Relaxed structures: I41md NbAs(001) on Ibam Ba2ZnBi2(010)

9 cells of NbAs(001) on 2 of Ba2ZnBi2(010), with [100] along [101]; the film is strained by −0.3% and −3.2% in the plane and +2.0% along its normal. The learned potential PET-MAD placed the film on the substrate, for up to three pairs of terminations. DFT then relaxed up to 6 Å on each side of the interface, with the rest of the substrate held and the rest of the film rigid, and the same atoms of each slab alone.

The interface (36 As, 32 Ba, 32 Bi, 36 Nb and 16 Zn atoms), relaxed in r2SCAN+rVV10:
152
Lattice="7.094 7.3039 0 -7.094 7.3039 0 0 0 51.2" pbc="T T F"
Ba 0.004 1.566 6.704
Ba -3.549 5.75 6.701
Ba 3.545 5.75 6.701
Ba 0.004 8.87 6.704
Bi -0.001 5.175 6.957
Bi -3.544 9.451 6.956
Bi 3.55 9.451 6.956
Bi -0.001 12.478 6.957
Zn -1.774 3.657 8.612
Zn 1.774 3.661 8.614
Zn -1.774 10.961 8.612
Zn 1.774 10.964 8.614
Bi 0.003 2.123 10.209
Bi -3.546 5.183 10.21
Bi 3.547 5.183 10.21
Bi 0.003 9.427 10.209
Ba 0 5.791 10.564
Ba -3.547 8.817 10.564
Ba 3.547 8.817 10.564
Ba 0 13.095 10.564
Ba 0 2.139 13.862
Ba -3.547 5.165 13.862
Ba 3.547 5.165 13.862
Ba 0 9.443 13.862
Bi 0 5.776 14.187
Bi -3.547 8.831 14.187
Bi 3.547 8.831 14.187
Bi 0 13.08 14.187
Zn -5.321 7.304 15.81
Zn -1.774 7.304 15.81
Zn 1.774 7.304 15.81
Zn 5.321 7.304 15.81
Bi 0 1.528 17.433
Bi -3.547 5.776 17.433
Bi 3.547 5.776 17.433
Bi 0 8.831 17.433
Ba 0 5.165 17.758
Ba -3.547 9.443 17.758
Ba 3.547 9.443 17.758
Ba 0 12.469 17.758
Ba 0 1.513 21.056
Ba -3.547 5.791 21.056
Ba 3.547 5.791 21.056
Ba 0 8.817 21.056
Bi 0 5.179 21.381
Bi -3.547 9.428 21.381
Bi 3.547 9.428 21.381
Bi 0 12.483 21.381
Zn -1.774 3.652 23.004
Zn 1.774 3.652 23.004
Zn -1.774 10.956 23.004
Zn 1.774 10.956 23.004
Bi 0 2.124 24.627
Bi -3.547 5.179 24.627
Bi 3.547 5.179 24.627
Bi 0 9.428 24.627
Ba 0 5.791 24.951
Ba -3.547 8.817 24.951
Ba 3.547 8.817 24.951
Ba 0 13.095 24.951
Ba -3.597 5.201 28.248
Ba -0.018 9.438 28.244
Ba -0.017 2.119 28.276
Ba 3.571 5.214 28.258
Bi -0.025 5.767 28.548
Bi 3.528 8.851 28.537
Bi -0.004 13.116 28.532
Bi -3.572 8.854 28.56
Zn -1.808 7.277 30.195
Zn 1.763 7.265 30.187
Zn -5.354 7.36 30.313
Zn 5.319 7.364 30.312
Bi -0.037 8.687 31.944
Ba 3.358 9.687 31.924
Ba -0.007 5.068 32.021
Bi -3.597 5.949 32.036
Ba -3.431 9.677 31.962
Ba -0.023 12.372 31.97
Bi 3.572 5.974 32.06
Bi -0.018 1.569 32.218
Nb -2.359 7.27 34.521
Nb 2.334 7.25 34.541
Nb 0.014 9.797 34.588
Nb 2.354 12.18 34.638
Nb -0.044 0.055 34.699
Nb -2.286 2.477 34.706
Nb 2.268 2.483 34.702
Nb 4.648 4.915 34.663
Nb -0.026 4.884 34.853
As -2.387 9.731 35.435
As -4.729 7.321 35.514
As 2.387 9.717 35.483
As -0.034 12.211 35.473
As -2.413 4.902 35.575
As 2.344 4.898 35.62
As 4.673 7.344 35.575
As -0.019 7.36 35.551
As -0.009 2.442 35.696
Nb -5.93 6.109 37.519
Nb -1.197 6.116 37.539
Nb -3.569 8.548 37.498
Nb 1.155 8.563 37.532
Nb -1.207 10.972 37.5
Nb 3.511 10.974 37.534
Nb 1.163 3.693 37.602
Nb 3.533 6.115 37.574
Nb 5.87 8.532 37.586
As -3.574 6.116 38.547
As -1.213 8.557 38.543
As 1.146 10.985 38.54
As 1.169 1.231 38.559
As -1.222 3.68 38.57
As 3.548 3.671 38.554
As 1.161 6.135 38.564
As 5.899 6.093 38.553
As 3.506 8.549 38.563
Nb -0.024 2.462 40.53
Nb -2.388 4.896 40.53
Nb 2.341 4.896 40.53
Nb -4.753 7.331 40.53
Nb -0.024 7.331 40.53
Nb 4.706 7.331 40.53
Nb -2.388 9.765 40.53
Nb 2.341 9.765 40.53
Nb -0.024 12.2 40.53
As -0.024 0.027 41.537
As -2.388 2.462 41.537
As 2.341 2.462 41.537
As -4.753 4.897 41.537
As -0.024 4.897 41.537
As 4.706 4.897 41.537
As -2.388 7.331 41.537
As 2.341 7.331 41.537
As -0.024 9.766 41.537
Nb 1.157 1.252 43.535
Nb -1.208 3.687 43.535
Nb 3.522 3.687 43.535
Nb -3.572 6.121 43.535
Nb 1.157 6.121 43.535
Nb 5.886 6.121 43.535
Nb -1.208 8.556 43.535
Nb 3.522 8.556 43.535
Nb 1.157 10.99 43.535
As -1.21 1.25 44.51
As -3.575 3.685 44.51
As 1.155 3.685 44.51
As -5.939 6.12 44.51
As -1.21 6.12 44.51
As 3.52 6.12 44.51
As -3.575 8.554 44.51
As 1.155 8.554 44.51
As -1.21 10.989 44.51

The strained slab of I41md NbAs(001) alone (36 As and 36 Nb atoms), relaxed in r2SCAN+rVV10:
72
Lattice="7.094 7.3039 0 -7.094 7.3039 0 0 0 23.04" pbc="T T F"
Nb -2.51 2.588 6.524
Nb -0.139 5.03 6.525
Nb -2.294 7.235 6.524
Nb 2.226 7.46 6.525
Nb 0.068 9.671 6.524
Nb 2.428 12.099 6.525
Nb -0.036 0.041 6.801
Nb 2.33 2.477 6.811
Nb 4.694 4.911 6.783
As -0.118 2.555 7.348
As 2.254 4.991 7.357
As -4.686 7.266 7.355
As 4.615 7.419 7.358
As -2.319 9.707 7.359
As 0.038 12.138 7.364
As -2.402 4.911 7.565
As -0.035 7.349 7.57
As 2.327 9.78 7.572
Nb -1.213 1.257 9.388
Nb 1.152 3.691 9.387
Nb -5.951 6.13 9.391
Nb 3.515 6.127 9.391
Nb -3.586 8.565 9.389
Nb -1.221 10.998 9.394
Nb -3.582 3.695 9.496
Nb -1.218 6.128 9.495
Nb 1.147 8.563 9.498
As 1.147 1.259 10.433
As 3.511 3.694 10.433
As 5.876 6.128 10.433
As -1.199 3.68 10.454
As -3.6 6.142 10.455
As 1.164 6.114 10.455
As 3.531 8.55 10.456
As -1.236 8.575 10.456
As 1.13 11.011 10.457
Nb -0.035 2.476 12.425
Nb -2.4 4.911 12.425
Nb 2.33 4.911 12.425
Nb -4.764 7.346 12.425
Nb -0.035 7.346 12.425
Nb 4.694 7.346 12.425
Nb -2.4 9.78 12.425
Nb 2.33 9.78 12.425
Nb -0.035 12.215 12.425
As -0.035 0.042 13.431
As -2.4 2.477 13.431
As 2.33 2.477 13.431
As -4.764 4.911 13.431
As -0.035 4.911 13.431
As 4.694 4.911 13.431
As -2.4 7.346 13.431
As 2.33 7.346 13.431
As -0.035 9.781 13.431
Nb 1.146 1.267 15.429
Nb -1.219 3.701 15.429
Nb 3.511 3.701 15.429
Nb -3.583 6.136 15.429
Nb 1.146 6.136 15.429
Nb 5.875 6.136 15.429
Nb -1.219 8.571 15.429
Nb 3.511 8.571 15.429
Nb 1.146 11.005 15.429
As -1.221 1.265 16.404
As -3.586 3.7 16.404
As 1.144 3.7 16.404
As -5.95 6.135 16.404
As -1.221 6.135 16.404
As 3.508 6.135 16.404
As -3.586 8.569 16.404
As 1.144 8.569 16.404
As -1.221 11.004 16.404
